Relaxed structures: amorphous Ge32As14Te30Se24

A learned potential made each cell by melting and quenching, and DFT then relaxed it at 0 K.

A cell of the glass, with its volume free (14 As, 32 Ge, 24 Se and 30 Te atoms), relaxed in r2SCAN+rVV10:
100
Lattice="14.6788 0 0 0 14.6788 0 0 0 14.6788" pbc="T T T"
Ge 14.038 12.05 0.045
Te 12.161 0.834 0.248
Ge 10.326 9.997 0.579
Se 0.415 4.794 0.69
Se 7.224 1.486 0.78
Se 10.591 4.219 0.893
Ge 1.638 11.505 0.86
Se 7.871 6.913 1.057
Se 3.598 2.27 1.155
Te 6.126 10.452 1.36
Se 10.135 12.214 1.531
Ge 12.324 13.206 1.52
Ge 12.072 8.322 1.567
Se 0.852 0.247 1.738
Ge 8.329 9.152 1.818
Ge 4.89 4.176 2.074
Ge 11.364 2.358 2.202
Se 1.988 8.12 2.34
Ge 9.412 5.69 2.409
Ge 1.4 5.824 2.622
Te 4.907 14.014 3.073
Se 13.12 9.814 3.232
Se 1.836 11.49 3.24
Se 11.012 7.068 3.407
Ge 2.282 13.859 3.352
Te 9.543 1.125 3.542
As 13.371 2.992 3.474
Ge 6.919 11.931 3.63
Se 3.082 4.664 3.717
Ge 14.258 0.667 3.763
Se 7.767 4.731 3.834
Ge 0.231 8.434 3.94
Te 12.727 13.3 4.084
Se 14.301 6.147 4.173
Te 8.675 9.656 4.407
Te 4.921 10.589 4.92
Se 1.422 0.294 5.282
As 6.52 8.533 5.318
Te 5.053 2.646 5.533
As 12.174 3.693 5.467
Ge 5.373 0.079 5.585
As 10.294 2.086 5.821
Ge 8.72 3.981 5.89
Te 1.35 9.275 6.127
Te 7.704 13.844 6.123
Te 9.981 5.949 7.034
Ge 5.878 11.97 7.229
Se 4.014 13.648 7.171
Te 13.503 2.082 7.321
As 6.873 3.146 7.36
Te 14.339 12.321 7.556
As 14.363 7.906 7.652
Te 7.465 9.248 7.711
Te 5.722 5.445 7.864
Te 1.355 5.909 8.007
Te 10.656 14.205 8.28
Ge 7.907 6.744 8.358
Ge 13.307 14.354 8.907
Te 2.225 1.354 9.188
Te 4.143 10.021 9.254
Te 10.953 9.998 9.262
Ge 12.275 3.158 9.412
Ge 13.403 10.921 9.554
Te 9.709 2.548 9.731
Se 0.161 8.98 9.748
As 12.546 5.554 9.939
Te 7.33 12.38 9.931
Ge 9.997 12.31 9.952
As 4.678 1.651 10.217
Ge 0.305 5.227 10.261
As 6.472 9.949 10.455
Te 2.691 11.976 10.618
Ge 0.896 2.891 10.822
Te 8.394 7.097 10.873
As 4.11 3.922 10.993
Ge 13.156 12.964 11.014
Ge 9.516 4.755 11.237
Te 13.272 1.914 11.492
Te 7.604 0.529 11.821
Se 1.212 6.654 11.981
As 5.033 0.248 12.322
As 11.803 5.005 12.267
Te 10.884 13.172 12.254
As 2.504 2.912 12.646
Se 5.632 10.144 12.823
Te 0.279 13.597 12.77
Te 11.472 7.489 12.886
Ge 5.546 4.018 12.993
Ge 3.453 11.215 12.965
Se 7.995 4.348 13.234
Se 8.968 10.017 13.256
Ge 1.999 5.088 13.612
Se 12.952 10.254 13.603
As 8.726 1.987 13.707
Ge 7.319 11.769 13.885
Ge 5.226 1.878 14.199
Se 2.217 9.592 14.182
Ge 13.75 7.959 14.311
Te 4.379 5.964 14.437
Se 3.336 12.975 14.596

A cell of the glass, with its volume free (14 As, 32 Ge, 24 Se and 30 Te atoms), relaxed in r2SCAN+rVV10:
100
Lattice="14.5162 0 0 0 14.5162 0 0 0 14.5162" pbc="T T T"
Te 12.72 8.698 0.175
Te 7.622 13.494 0.247
Te 2.908 3.116 0.321
Te 10.801 5.084 0.837
Ge 5.316 0.062 0.869
Ge 5.387 2.552 0.862
Ge 2.852 6.222 0.892
As 12.936 11.116 1.185
Ge 10.513 7.793 1.515
Ge 1.988 12.464 1.507
Te 2.253 8.833 1.567
Se 5.649 10.518 1.564
Se 9.564 10.695 1.644
Te 0.324 5.354 1.847
As 9.457 2.03 1.872
Ge 8.346 4.396 1.935
Te 0.397 0.055 2.029
As 8.244 14.497 2.529
Ge 14.31 8.162 2.765
Ge 7.617 10.107 2.859
As 10.51 13.546 2.984
Se 4.649 13.792 3.012
Se 12.678 2.453 3.146
Te 7.464 7.477 3.11
Se 14.323 10.869 3.135
Te 5.647 3.156 3.358
Ge 12.014 5.109 3.438
Se 11.528 7.897 3.84
As 10.668 1.408 3.935
Ge 1.516 4.898 4.14
Ge 2.686 8.442 4.187
Te 1.864 2.285 4.289
Te 3.831 6.093 4.277
Ge 4.603 1.055 4.729
Te 4.158 10.546 4.725
Ge 9.489 7.046 4.774
As 7.431 11.471 4.926
Ge 13.319 12.538 4.861
Te 9.798 4.483 4.993
Ge 13.944 2.549 5.245
Se 0.64 8.245 5.271
Te 9.953 12.255 5.261
Se 1.254 13.183 5.562
Te 14.155 5.055 5.974
Te 7.236 1.6 6.09
As 7.153 9.35 6.235
Se 13.114 0.903 6.689
Ge 3.008 11.85 6.672
As 9.422 8.463 6.778
Te 12.565 10.849 6.847
Se 6.713 5.623 7.117
Ge 0.972 0.428 7.394
As 6.962 13.905 7.428
Te 3.606 3.241 7.594
Ge 6.201 3.382 7.813
As 4.536 13.55 7.971
Ge 8.506 6.723 8.298
Te 2.129 9.941 8.262
Se 10.127 0.98 8.498
Ge 7.041 10.306 8.501
Ge 14.338 11.035 8.684
Se 10.182 5.116 8.869
As 13.302 7.603 8.95
Se 8.922 11.691 9.074
Se 0.926 6.598 9.196
Se 5.146 11.624 9.288
Ge 7.94 0.601 9.372
Se 13.156 2.894 9.626
Te 0.349 13.41 9.642
Se 7.061 2.78 9.935
Ge 2.966 3.698 10.158
Te 7.329 8.225 10.162
Ge 11.818 6.123 10.362
Ge 11.411 1.412 10.47
Ge 10.355 9.201 10.529
Te 13.402 9.606 10.712
Se 3.459 1.44 10.872
Ge 0.919 5.086 11.092
Te 12.273 13.514 11.236
Te 4.939 4.997 11.297
Ge 8.052 11.948 11.308
As 13.07 4.324 11.537
Se 7.768 14.279 11.609
As 4.004 7.402 11.756
Se 10.716 7.29 12.089
Se 5.99 10.99 12.167
Te 9.954 2.721 12.292
Se 9.881 10.853 12.49
Se 0.143 1.19 12.577
Ge 2.477 1.312 13.021
Te 1.642 6.988 13.016
Te 3.537 13.506 13.743
Te 5.598 7.268 13.843
Te 0.318 11.649 13.851
Te 11.137 13.848 13.999
Ge 6.648 9.68 14.068
Ge 9.103 9.176 14.207
Ge 13.879 14.118 14.236
Se 7.174 3.589 14.264
As 11.231 1.981 14.49

A cell of the glass, with its volume free (14 As, 32 Ge, 24 Se and 30 Te atoms), relaxed in r2SCAN+rVV10:
100
Lattice="14.4344 0 0 0 14.4344 0 0 0 14.4344" pbc="T T T"
As 0.675 13.915 0.427
As 12.226 10.88 0.467
Ge 10.193 5.346 0.637
Te 4.602 5.676 0.67
Se 9.187 13.344 0.705
Se 4.89 2.584 0.826
Te 9.485 7.927 0.757
Ge 4.185 8.22 0.972
Ge 7.228 2.21 1.356
Ge 13.06 13.012 1.501
As 0.773 10.111 1.68
Te 1.756 7.698 1.808
Ge 14.377 3.581 1.947
Te 12.582 5.6 1.879
Se 6.89 10.741 1.92
As 11.479 0.484 1.96
Te 2.888 11.674 2.109
Te 8.35 4.414 2.326
Ge 5.323 13.456 2.477
As 7.499 0.348 2.907
Ge 3.803 2.648 2.962
As 5.087 9.475 2.951
Te 1.994 4.527 3.285
Te 13.571 1.606 3.373
Se 3.365 0.461 3.506
Te 12.187 8.687 3.81
Ge 13.65 12.28 3.83
Se 6.452 7.591 3.852
As 0.033 9.997 4.032
Ge 11.33 4.264 4.109
Te 5.499 3.783 4.747
Te 9.867 6.466 4.864
Ge 3.071 11.17 4.854
Se 11.552 12.644 4.908
Ge 6.929 1.427 5.008
Te 5.658 12.25 5.094
Se 8.76 10.098 5.255
Ge 11.102 10.359 5.508
Te 1.17 13.257 5.453
Se 13.162 4.72 5.738
Te 9.286 1.897 5.988
Ge 5.778 7.69 6.124
Se 3.395 7.366 6.162
As 5.419 0.081 6.437
Se 1.703 2.644 6.423
Ge 11.617 6.165 6.765
Ge 3.818 3.556 6.885
Te 6.973 5.72 7.368
Ge 8.094 10.631 7.495
Te 14.332 11.824 7.516
Se 13.054 7.955 7.585
Ge 1.53 9.577 7.56
Ge 5.809 9.638 7.687
Te 13.013 1.188 7.871
Ge 3.474 5.769 7.923
As 11.84 9.973 7.893
Te 3.736 11.131 8.126
Se 8.947 12.731 8.205
Ge 7.178 14.338 8.187
Se 1.118 5.6 8.388
Ge 1.029 1.628 8.497
As 8.309 2.129 8.454
Se 5.132 2.577 8.604
Te 10.378 4.887 8.65
Se 2.321 14.052 8.697
Te 9.578 9.092 9.04
Ge 8.136 6.594 9.711
Ge 4.084 0.731 9.806
Ge 12.162 2.976 9.782
Te 5.929 8.565 10.124
Te 10.058 1.3 10.202
Ge 4.569 6.26 10.164
Se 5.953 13.752 10.186
Te 1.156 9.426 10.384
Ge 1.04 6.731 10.47
As 1.039 2.781 10.752
Te 6.36 4.647 11.222
As 13.068 9.557 11.25
Se 13.819 1.08 11.36
Te 13.268 5.853 11.516
Se 2.888 6.15 11.846
Se 11.538 12.962 11.873
Te 3.139 1.775 11.964
Ge 9.692 7.449 12.391
Te 8.374 10.635 12.448
Se 10.172 4.951 12.771
Ge 13.248 11.519 12.75
Se 0.978 12.432 12.999
Ge 8.039 14.171 12.996
Te 13.394 7.961 13.281
Te 4.179 9.723 13.305
As 7.413 7.641 13.534
Se 8.086 2.093 13.626
Ge 13.919 1.34 13.739
Ge 10.322 11.921 13.683
As 6.841 5.293 13.831
Te 5.507 13.59 13.838
Ge 6.258 11.12 14.04
Se 0.853 3.259 14.23
Se 11.66 1.782 14.398

A cell of the glass, with its volume free (14 As, 32 Ge, 24 Se and 30 Te atoms), relaxed in r2SCAN+rVV10:
100
Lattice="14.5512 0 0 0 14.5512 0 0 0 14.5512" pbc="T T T"
Se 3.472 12.167 0.142
As 0.556 9.819 0.543
Te 11.741 11.239 0.925
Ge 4.716 9.734 1.202
Te 10.124 0.604 1.423
Te 2.873 2.79 1.713
Te 8.388 9.602 2.004
Te 7.061 2.915 2.073
Te 13.577 3.832 2.183
Se 5.248 7.197 2.16
Se 12.368 7.531 2.234
Te 1.734 6.352 2.479
Ge 0.024 8.495 2.643
Ge 11.205 13.057 2.668
Ge 9.245 4.644 2.765
Ge 12.02 1.856 2.858
Ge 11.8 9.676 3.003
Te 6.038 12.712 3.162
Ge 4.798 2.545 3.376
Se 2.864 10.007 3.431
Te 13.46 14.262 3.353
Ge 7.027 7.993 3.518
Ge 8.441 1.13 3.708
As 0.844 2.662 3.738
Ge 3.618 7.661 4.086
As 9.716 9.777 4.244
Ge 4.846 0.198 4.287
Se 2.512 14.238 4.285
Te 13.805 10.591 4.422
Ge 1.728 4.808 4.645
Ge 4.681 10.959 4.631
As 9.818 12.191 4.596
Te 10.327 2.909 4.663
Te 8.38 6.151 4.786
Te 4.233 4.259 5.318
Se 6.113 9.186 5.438
Ge 12.601 7.082 5.959
As 11.775 11.884 6.034
As 11.518 14.338 6.021
Ge 0.477 6.258 6.327
Ge 2.546 13.579 6.548
Ge 5.636 0.309 6.621
Te 14.457 2.729 6.55
Te 7.26 2.352 6.808
Se 3.907 11.609 6.808
Se 1.898 8.091 7.025
Ge 13.501 0.504 7.285
Se 0.38 13.088 7.337
Se 7.092 13.149 7.42
Te 11.8 5.012 7.602
Se 12.648 8.865 7.698
Se 3.656 0.622 7.915
Se 8.756 8.231 7.94
Ge 8.335 0.455 8.334
Ge 10.6 14.051 8.295
Ge 0.816 5.343 8.669
Ge 0.221 8.735 8.654
Te 10.075 11.538 8.683
Ge 10.092 6.451 8.848
Te 3.567 4.911 9.109
Te 5.098 8.359 9.184
As 12.514 0.312 9.602
Se 0.746 10.731 9.807
Te 8.092 5.05 9.856
Ge 7.471 7.603 9.899
Se 11.375 2.411 10.063
As 2.417 2.72 10.093
Se 0.078 3.395 10.063
Se 0.218 6.974 10.281
Te 7.414 1.205 10.63
Se 11.133 7.543 10.738
As 8.273 11.556 10.692
As 3.594 7.015 10.865
Se 4.831 12.607 10.972
As 2.731 13.697 11.323
Ge 13.23 10.764 11.528
Ge 9.085 8.196 11.799
Ge 8.439 13.732 11.847
As 2.03 9.541 12.018
Ge 11.31 1.646 12.345
As 10.579 5.018 12.323
Se 10.786 13.882 12.337
Ge 3.013 3.003 12.471
Te 5.508 3.591 12.569
Ge 14.188 3.975 12.591
Te 5.4 6.38 12.704
Te 9.686 10.546 12.671
Ge 1.889 11.92 12.8
As 14.38 8.84 12.92
Se 14.185 12.593 12.936
Te 13.803 1.464 13.147
Ge 5.369 11.955 13.207
Te 6.104 9.464 13.283
Se 1.705 4.79 13.38
Te 3.029 0.63 13.548
Se 12.69 5.575 13.474
Se 9.848 3.004 13.599
Te 9.125 6.562 13.856
Te 7.191 13.6 14.152
Te 2.697 8.432 14.493

A cell of the glass, with its volume free (14 As, 32 Ge, 24 Se and 30 Te atoms), relaxed in r2SCAN+rVV10:
100
Lattice="14.4897 0 0 0 14.4897 0 0 0 14.4897" pbc="T T T"
Ge 3.033 9.683 0.029
Ge 11.023 7.561 0.378
Te 5.051 12.291 0.621
Ge 8.916 4.878 0.893
Te 5.098 3.708 1.075
As 12.778 6.112 1.367
Se 13.325 13.299 1.447
Te 1.661 4.798 1.501
Te 4.592 7.963 1.549
Te 2.414 0.67 1.62
Te 9.651 13.122 1.97
As 10.351 1.129 2.203
Se 9.397 8.133 2.165
Te 2.21 10.906 2.436
Te 11.083 4.597 2.677
Ge 4.384 13.862 2.65
Ge 2.617 6.866 2.825
Ge 14.228 11.695 2.947
Se 6.289 0.807 2.981
As 10.235 10.363 3.115
Ge 12.464 0.295 3.153
Te 12.943 9.37 3.213
Ge 1.121 8.718 3.42
Se 6.73 11.267 3.447
Te 7.476 5.123 3.471
Ge 7.688 13.453 3.602
Se 13.997 2.043 3.677
Ge 9.736 6.534 4.207
Te 3.77 12.862 5.021
Se 13.504 6.395 5.063
Ge 14.46 12.968 5.097
As 2.882 6.23 5.229
Se 12.1 13.503 5.151
Te 2.883 2.357 5.283
Se 9.814 10.074 5.432
Ge 0.665 0.904 5.45
As 0.802 4.887 5.484
Ge 7.967 3.612 5.585
Ge 7.407 10.386 5.581
As 2.074 8.511 5.743
Se 8.382 14.07 5.779
Te 10.428 2.613 5.856
Te 5.92 8.316 5.926
Ge 6.815 1.388 6.241
Ge 4.444 0.543 6.311
As 14.175 8.336 6.342
Te 0.738 11.493 7.063
Se 8.15 5.29 7.242
Te 13.55 1.822 7.497
Ge 10.665 5.021 7.486
Te 6.735 11.7 7.724
Se 0.891 4.912 7.91
As 4.941 9.783 8.009
Ge 9.695 1.87 8.344
Ge 14.463 7.08 8.391
Ge 12.948 11.538 8.503
Se 7.312 1.796 8.573
Se 10.244 14.112 8.81
As 1.646 14.231 8.836
Te 4.166 0.351 8.876
Ge 12.664 14.104 8.881
Se 8.609 8.236 9.105
Te 5.207 5.905 9.163
Se 10.772 3.561 9.53
Ge 6.224 8.312 9.55
Te 12.186 7.293 9.589
As 0.602 1.839 9.711
Te 1.796 8.332 9.902
As 9.462 10.154 10.243
As 2.936 5.983 10.49
Se 14.116 11.229 10.651
Ge 1.692 12.588 10.769
Se 13.31 0.746 10.932
Te 3.835 11.184 10.896
Te 6.581 13.122 11.275
Ge 13.883 8.296 11.643
Ge 7.55 10.77 11.729
Se 6.105 8.882 11.868
Te 6.882 4.043 12.026
As 8.598 0.444 12.058
Te 14.354 5.423 12.086
Te 4.577 0.902 12.334
Te 2.628 2.861 12.251
Ge 10 9.304 12.553
As 3.79 6.714 12.707
Te 10.856 13.802 12.795
Se 9.618 6.976 13.019
Ge 4.569 4.425 13.145
Se 1.198 13.191 13.06
Te 10.521 3.615 13.185
Se 12.039 9.495 13.838
Ge 1.654 6.309 13.857
Se 8.546 10.696 13.87
Ge 12.863 4.419 14.022
Ge 3.253 13.896 13.997
Se 7.836 0.735 14.323
Ge 11.29 1.358 14.383
Ge 7.385 3.107 14.447
Te 13.835 2.043 14.452
Se 0.802 8.412 14.455

A cell of the glass, with its volume free (14 As, 32 Ge, 24 Se and 30 Te atoms), relaxed in r2SCAN+rVV10:
100
Lattice="14.5065 0 0 0 14.5065 0 0 0 14.5065" pbc="T T T"
Te 3.159 6.651 0.071
Ge 14.371 11.826 0.145
Te 12.623 1.301 0.439
Ge 3.939 9.15 0.72
Te 3.23 13.31 0.76
As 11.165 4.795 0.928
Te 8.856 3.525 1.039
Se 14.37 4.932 1.252
Se 6.409 8.706 1.296
Se 8.993 13.96 1.341
As 11.318 8.787 1.602
Ge 10.289 1.445 1.665
Ge 7.122 6.208 1.826
Ge 14.056 2.73 2.071
Te 0.222 12.984 2.495
Se 1.8 2.139 2.618
As 10.913 6.559 2.638
Te 9.515 10.346 2.719
Te 4.857 5.103 2.902
Se 0.253 8.023 2.903
Se 3.298 9.76 2.947
Ge 13.376 6.067 3.162
Se 6.471 12.076 3.245
Ge 5.649 9.83 3.275
Ge 12.86 9.322 3.434
As 4.76 0.75 3.948
Se 10.674 1.346 4.036
Ge 12.818 2.314 4.174
Ge 13.557 11.538 4.201
As 8.002 7.447 4.347
Se 6.939 1.696 4.471
As 4.76 12.909 4.744
Ge 6.133 3.957 4.86
Ge 1.533 2.208 5.013
Ge 9.668 9.189 5.077
Se 6.244 8.803 5.313
Se 11.731 12.577 5.295
Se 11.908 8.395 5.431
Se 14.138 0.854 5.495
Te 12.658 4.625 5.515
Te 8.191 5.291 5.895
As 3.493 1.188 6.104
Te 1.977 6.76 6.057
Se 0.395 11.31 6.148
Ge 0.82 4.393 6.174
As 8.373 12.849 6.222
Te 4.465 3.479 6.908
Ge 5.99 13.265 6.923
Te 9.214 10.563 7.273
As 12.709 11.562 7.256
Te 11.585 2.839 7.661
Ge 6.665 1.296 7.856
Te 5.779 6.815 7.93
Se 5.909 11.189 8.239
Te 9.15 14.416 8.199
Se 13.477 7.779 8.399
Ge 1.046 6.657 8.48
Se 12.871 13.655 8.505
As 0.809 4.236 8.641
Te 3.494 10.336 8.56
Te 8.267 3.501 8.981
Te 1.741 1.505 9.227
Se 10.195 7.396 9.316
Ge 12.979 4.035 9.387
Te 2.584 13.319 9.459
Ge 4.277 8.106 9.649
Ge 6.72 5.342 9.82
Ge 12.28 6.373 9.913
Te 5.537 0.821 10.284
Ge 12.297 12.389 10.403
Ge 7.619 13.386 10.361
Se 2.137 7.394 10.461
Se 13.965 10.645 10.461
Te 9.936 11.315 10.554
Ge 8.708 6.491 11.036
Te 4.671 4.331 11.123
Ge 1.145 12.165 11.276
Ge 0.609 1.434 11.611
Ge 7.2 2.521 11.631
Te 12.851 2.786 11.63
Se 10.014 4.562 11.721
Se 5.583 8.39 11.658
Ge 11.488 9.439 11.871
Se 8.956 0.426 12.02
As 2.654 10.414 12.121
Te 13.251 6.826 12.382
As 12.345 13.636 12.501
Ge 5.02 6.324 12.807
As 0.295 13.711 12.983
As 3.805 0.408 13.202
Te 9.33 8.184 13.16
Te 6.759 11.873 13.225
Ge 10.956 6.045 13.33
Te 2.244 2.527 13.49
Se 6.96 5.606 13.889
Ge 4.195 11.34 13.857
Ge 7.614 14.28 13.896
Te 11.763 11.443 13.964
Te 1.159 9.575 14.135
Te 5.854 1.712 14.263
